Relaxed crystal structures

Co2O3 (P-1), relaxed in r2SCAN+U:
{"group": "P-1", "cell": {"a": 5.283, "b": 5.298, "c": 5.28, "alpha": 54.53, "beta": 54.7, "gamma": 55.26}, "sites": [["Co", "2i", 0.3544, 0.3556, 0.3581], ["Co", "2i", 0.1589, 0.1586, 0.1561], ["O", "2i", 0.5556, 0.9439, 0.2375], ["O", "2i", 0.2358, 0.5579, 0.9457], ["O", "2i", 0.9466, 0.2361, 0.5561]]}

Co3Si4O12 (C2/m), relaxed in r2SCAN+U:
{"group": "C2/m", "cell": {"a": 5.225, "b": 8.992, "c": 9.595, "beta": 100.88}, "sites": [["Co", "2a", 0, 0, 0], ["Co", "4g", 0, 0.3432, 0], ["Si", "8j", 0.782, 0.3301, 0.2867], ["O", "4i", 0.6864, 0, 0.0972], ["O", "8j", 0.7176, 0.3204, 0.1116], ["O", "4i", 0.2664, 0, 0.3354], ["O", "8j", 0.5678, 0.2342, 0.3472]]}

Co3Si4O12 (C2), relaxed in r2SCAN+U:
{"group": "C2", "cell": {"a": 9.728, "b": 8.561, "c": 5.294, "beta": 110.51}, "sites": [["Co", "2a", 0, 0.906, 0], ["Co", "2b", 0, 0.1009, 0.5], ["Co", "2a", 0, 0.2878, 0], ["Si", "4c", 0.2962, 0.1099, 1.0236], ["Si", "4c", 0.2951, 0.9294, 0.5176], ["O", "4c", 0.1157, 0.1057, 0.9054], ["O", "4c", 0.1171, 0.936, 0.4044], ["O", "4c", 0.3514, 0.286, 0.0366], ["O", "4c", 0.378, 0.7622, 0.5895], ["O", "4c", 0.3559, 0.005, 0.8242], ["O", "4c", 0.3557, 1.0249, 0.3141]]}

ZnCo4SiO8 (Imm2), relaxed in r2SCAN+U:
{"group": "Imm2", "cell": {"a": 5.8, "b": 5.667, "c": 8.227}, "sites": [["Si", "2a", 0, 0, 0.995], ["Zn", "2b", 0, 0.5, 0.7668], ["Co", "4c", 0.2421, 0, 0.6271], ["Co", "4d", 0, 0.2499, 0.3792], ["O", "4c", 0.2316, 0, 0.8766], ["O", "4d", 0, 0.2434, 0.1144], ["O", "4c", 0.236, 0, 0.4028], ["O", "4d", 0, 0.2199, 0.6282]]}

Co3Si4O12 (C2/m), relaxed in r2SCAN:
{"group": "C2/m", "cell": {"a": 5.188, "b": 8.976, "c": 9.533, "beta": 100.23}, "sites": [["Co", "2a", 0, 0, 0], ["Co", "4g", 0, 0.3424, 0], ["Si", "8j", 0.7837, 0.331, 0.2867], ["O", "4i", 0.6867, 0, 0.0963], ["O", "8j", 0.7205, 0.3223, 0.1106], ["O", "4i", 0.2597, 0, 0.3373], ["O", "8j", 0.5724, 0.2302, 0.3469]]}
